Relaxed structures: P63mc ZnO(11-20) on Cm InGa3N4(010) [wurtzite (11-20)]

2 cells of ZnO(11-20) on 1 of InGa3N4(010), with [1-100] along [001]; the film is strained by +2.6% and +1.4% in the plane and −2.0% along its normal. The learned potential PET-MAD placed the film on the substrate, for up to three pairs of terminations. DFT then relaxed up to 6 Å on each side of the interface, with the rest of the substrate held and the rest of the film rigid, and the same atoms of each slab alone.

The interface (42 Ga, 14 In, 56 N, 56 O and 56 Zn atoms), relaxed in r2SCAN+rVV10:
224
Lattice="5.6767 0 0 0.0513 10.6655 0 0 0 57.6" pbc="T T F"
N 0.993 0.773 7.057
In 2.765 5.261 7.21
N 0.87 6.091 7.215
N 2.895 3.227 7.269
N 2.797 8.745 7.398
Ga 1.182 2.551 7.511
Ga 2.637 10.587 7.481
Ga 1.158 7.874 7.562
In 5.63 0.019 8.732
Ga 3.817 2.658 8.848
Ga 5.699 5.362 8.798
N 3.924 6.105 8.76
N 3.65 0.702 8.874
N 0.016 3.348 8.86
Ga 3.828 8.039 8.869
N 5.69 8.57 8.927
N 1.018 0.766 10.441
Ga 2.792 0.013 10.514
Ga 0.97 2.702 10.527
N 2.871 3.216 10.505
In 2.882 5.346 10.459
N 0.857 5.998 10.482
Ga 0.977 7.957 10.537
N 2.851 8.668 10.521
In 0.002 0 12.12
N 3.672 0.67 12.12
Ga 3.78 2.625 12.12
N 5.662 3.346 12.12
Ga 5.674 5.354 12.12
N 3.914 6.117 12.12
Ga 3.816 8.043 12.12
N 0.043 8.541 12.12
Ga 2.81 0.021 13.752
N 1.05 0.784 13.752
Ga 0.952 2.711 13.752
N 2.856 3.208 13.752
In 2.866 5.333 13.752
N 0.859 6.002 13.752
Ga 0.968 7.957 13.752
N 2.85 8.679 13.752
In 0.002 0 15.384
N 3.672 0.67 15.384
Ga 3.78 2.625 15.384
N 5.662 3.346 15.384
Ga 5.674 5.354 15.384
N 3.914 6.117 15.384
Ga 3.816 8.043 15.384
N 0.043 8.541 15.384
Ga 2.81 0.021 17.015
N 1.05 0.784 17.015
Ga 0.952 2.711 17.015
N 2.856 3.208 17.015
In 2.866 5.333 17.015
N 0.859 6.002 17.015
Ga 0.968 7.957 17.015
N 2.85 8.679 17.015
In 0.002 0 18.647
N 3.672 0.67 18.647
Ga 3.78 2.625 18.647
N 5.662 3.346 18.647
Ga 5.674 5.354 18.647
N 3.914 6.117 18.647
Ga 3.816 8.043 18.647
N 0.043 8.541 18.647
Ga 2.81 0.021 20.279
N 1.05 0.784 20.279
Ga 0.952 2.711 20.279
N 2.856 3.208 20.279
In 2.866 5.333 20.279
N 0.859 6.002 20.279
Ga 0.968 7.957 20.279
N 2.85 8.679 20.279
In 0.002 0 21.91
N 3.672 0.67 21.91
Ga 3.78 2.625 21.91
N 5.662 3.346 21.91
Ga 5.674 5.354 21.91
N 3.914 6.117 21.91
Ga 3.816 8.043 21.91
N 0.043 8.541 21.91
Ga 2.81 0.021 23.542
N 1.05 0.784 23.542
Ga 0.952 2.711 23.542
N 2.856 3.208 23.542
In 2.866 5.333 23.542
N 0.859 6.002 23.542
Ga 0.968 7.957 23.542
N 2.85 8.679 23.542
N 5.717 8.551 25.149
In 0.014 0.012 25.193
N 3.678 0.672 25.163
Ga 3.78 2.629 25.156
N 5.658 3.344 25.151
Ga 5.673 5.353 25.168
N 3.909 6.114 25.195
Ga 3.82 8.042 25.157
Ga 2.831 0.025 26.8
N 1.067 0.784 26.85
Ga 0.952 2.713 26.771
N 2.837 3.233 26.764
N 0.86 6.014 26.798
Ga 0.966 7.968 26.77
N 2.849 8.673 26.791
In 2.872 5.353 26.859
Ga 3.813 2.639 28.334
N 5.635 3.364 28.34
N 3.71 0.722 28.383
Ga 5.658 5.321 28.387
Ga 3.854 7.989 28.358
N 5.695 8.556 28.353
N 3.91 6.08 28.55
In 0.056 10.658 28.475
Zn 0.955 2.709 29.937
O 2.906 3.274 29.931
Zn 0.999 7.921 29.938
O 2.916 8.617 29.94
Zn 2.87 0 30.002
Zn 2.905 5.304 30.027
O 0.977 5.882 29.96
O 1.017 0.696 30.185
O 3.839 0.607 31.625
Zn 3.845 2.595 31.566
O 0.022 3.292 31.596
Zn 5.686 5.273 31.597
Zn 3.869 7.936 31.563
O 0.068 8.594 31.575
O 3.835 5.954 31.65
Zn 0.06 10.581 31.686
O 2.858 3.267 33.147
O 2.888 8.611 33.148
O 0.998 0.614 33.229
Zn 0.993 2.596 33.161
Zn 2.859 5.252 33.197
O 1.008 5.941 33.166
Zn 1.031 7.924 33.163
Zn 2.896 10.598 33.184
Zn 3.833 2.599 34.739
O 5.691 3.279 34.747
Zn 0.029 5.264 34.747
Zn 3.855 7.929 34.737
O 5.717 8.6 34.742
O 3.828 0.613 34.761
O 3.851 5.945 34.762
Zn 5.725 10.586 34.773
O 0.987 0.606 36.327
Zn 0.991 2.599 36.325
O 2.854 3.274 36.325
Zn 2.871 5.266 36.327
O 1.012 5.939 36.327
Zn 1.016 7.932 36.325
O 2.88 8.607 36.325
Zn 2.897 10.599 36.327
O 3.825 0.606 37.911
Zn 3.829 2.599 37.909
O 0.016 3.274 37.909
Zn 0.033 5.266 37.911
O 3.851 5.939 37.911
Zn 3.855 7.932 37.909
O 0.041 8.607 37.909
Zn 0.058 10.599 37.911
O 0.987 0.606 39.495
Zn 0.991 2.599 39.493
O 2.854 3.274 39.493
Zn 2.871 5.266 39.495
O 1.012 5.939 39.495
Zn 1.016 7.932 39.493
O 2.88 8.607 39.493
Zn 2.897 10.599 39.495
O 3.825 0.606 41.079
Zn 3.829 2.599 41.078
O 0.016 3.274 41.077
Zn 0.033 5.266 41.079
O 3.851 5.939 41.079
Zn 3.855 7.932 41.078
O 0.041 8.607 41.077
Zn 0.058 10.599 41.079
O 0.987 0.606 42.663
Zn 0.991 2.599 42.662
O 2.854 3.274 42.661
Zn 2.871 5.266 42.663
O 1.012 5.939 42.663
Zn 1.016 7.932 42.662
O 2.88 8.607 42.661
Zn 2.897 10.599 42.663
O 3.825 0.606 44.247
Zn 3.829 2.599 44.246
O 0.016 3.274 44.245
Zn 0.033 5.266 44.247
O 3.851 5.939 44.247
Zn 3.855 7.932 44.246
O 0.041 8.607 44.245
Zn 0.058 10.599 44.247
O 0.987 0.606 45.831
Zn 0.991 2.599 45.83
O 2.854 3.274 45.829
Zn 2.871 5.266 45.831
O 1.012 5.939 45.831
Zn 1.016 7.932 45.83
O 2.88 8.607 45.829
Zn 2.897 10.599 45.831
O 3.812 0.597 47.417
Zn 3.846 2.586 47.381
O 0.028 3.264 47.416
Zn 5.695 5.252 47.383
O 3.837 5.93 47.417
Zn 3.871 7.919 47.381
O 0.053 8.597 47.416
Zn 5.72 10.585 47.383
O 0.963 0.607 48.992
Zn 1.034 2.592 49.041
O 2.876 3.276 48.989
Zn 2.831 5.26 49.041
O 0.988 5.94 48.992
Zn 1.06 7.924 49.041
O 2.901 8.609 48.989
Zn 2.856 10.593 49.041
Zn 4.06 2.455 50.303
Zn 5.48 5.12 50.306
Zn 4.086 7.788 50.303
Zn 5.506 10.452 50.306
O 3.803 0.631 50.546
O 0.037 3.293 50.547
O 3.828 5.963 50.546
O 0.063 8.626 50.547

The strained slab of P63mc ZnO(11-20) alone (56 O and 56 Zn atoms), relaxed in r2SCAN+rVV10:
112
Lattice="5.6767 0 0 0.0513 10.6655 0 0 0 33.6" pbc="T T F"
O 0.968 0.656 6.544
O 2.877 3.317 6.542
O 0.994 5.989 6.545
O 2.903 8.65 6.542
Zn 1.224 2.48 6.789
Zn 2.645 5.144 6.785
Zn 1.249 7.812 6.789
Zn 2.671 10.477 6.785
Zn 3.874 2.616 8.048
Zn 5.672 5.285 8.048
Zn 3.9 7.948 8.047
Zn 5.697 10.618 8.048
O 3.803 0.632 8.1
O 0.038 3.301 8.102
O 3.829 5.964 8.1
O 0.064 8.634 8.103
O 0.977 0.621 9.672
Zn 1.008 2.61 9.71
O 2.867 3.287 9.672
Zn 2.86 5.276 9.71
O 1.002 5.954 9.673
Zn 1.033 7.943 9.71
O 2.892 8.62 9.671
Zn 2.886 10.609 9.71
O 3.83 0.627 11.265
Zn 3.833 2.616 11.253
O 5.689 3.295 11.264
Zn 0.035 5.284 11.255
O 3.855 5.96 11.264
Zn 3.858 7.949 11.253
O 5.715 8.628 11.264
Zn 0.06 10.616 11.254
O 0.988 0.622 12.838
Zn 0.992 2.615 12.836
O 2.855 3.29 12.835
Zn 2.872 5.282 12.838
O 1.014 5.955 12.838
Zn 1.018 7.948 12.836
O 2.881 8.623 12.835
Zn 2.898 10.615 12.838
O 3.826 0.622 14.422
Zn 3.83 2.615 14.42
O 0.017 3.29 14.42
Zn 0.034 5.282 14.422
O 3.852 5.955 14.422
Zn 3.856 7.948 14.42
O 0.043 8.623 14.42
Zn 0.06 10.615 14.422
O 0.988 0.622 16.006
Zn 0.992 2.615 16.004
O 2.855 3.29 16.004
Zn 2.872 5.282 16.006
O 1.014 5.955 16.006
Zn 1.018 7.948 16.004
O 2.881 8.623 16.004
Zn 2.898 10.615 16.006
O 3.826 0.622 17.59
Zn 3.83 2.615 17.588
O 0.017 3.29 17.588
Zn 0.034 5.282 17.59
O 3.852 5.955 17.59
Zn 3.856 7.948 17.588
O 0.043 8.623 17.588
Zn 0.06 10.615 17.59
O 0.988 0.622 19.174
Zn 0.992 2.615 19.172
O 2.855 3.29 19.172
Zn 2.872 5.282 19.174
O 1.014 5.955 19.174
Zn 1.018 7.948 19.172
O 2.881 8.623 19.172
Zn 2.898 10.615 19.174
O 3.826 0.622 20.758
Zn 3.83 2.615 20.757
O 0.017 3.29 20.756
Zn 0.034 5.282 20.758
O 3.852 5.955 20.758
Zn 3.856 7.948 20.757
O 0.043 8.623 20.756
Zn 0.06 10.615 20.758
O 0.988 0.622 22.342
Zn 0.992 2.615 22.341
O 2.855 3.29 22.34
Zn 2.872 5.282 22.342
O 1.014 5.955 22.342
Zn 1.018 7.948 22.341
O 2.881 8.623 22.34
Zn 2.898 10.615 22.342
O 3.813 0.614 23.928
Zn 3.847 2.602 23.892
O 0.029 3.28 23.927
Zn 5.696 5.269 23.894
O 3.838 5.946 23.928
Zn 3.873 7.935 23.892
O 0.055 8.613 23.927
Zn 5.722 10.601 23.894
O 0.964 0.624 25.503
O 2.877 3.292 25.5
O 0.99 5.956 25.503
O 2.903 8.625 25.5
Zn 1.035 2.608 25.552
Zn 2.832 5.276 25.552
Zn 1.061 7.94 25.552
Zn 2.858 10.609 25.552
Zn 4.062 2.471 26.814
Zn 5.481 5.136 26.817
Zn 4.087 7.804 26.814
Zn 5.507 10.468 26.817
O 3.804 0.647 27.057
O 0.039 3.309 27.058
O 3.83 5.98 27.057
O 0.064 8.642 27.058
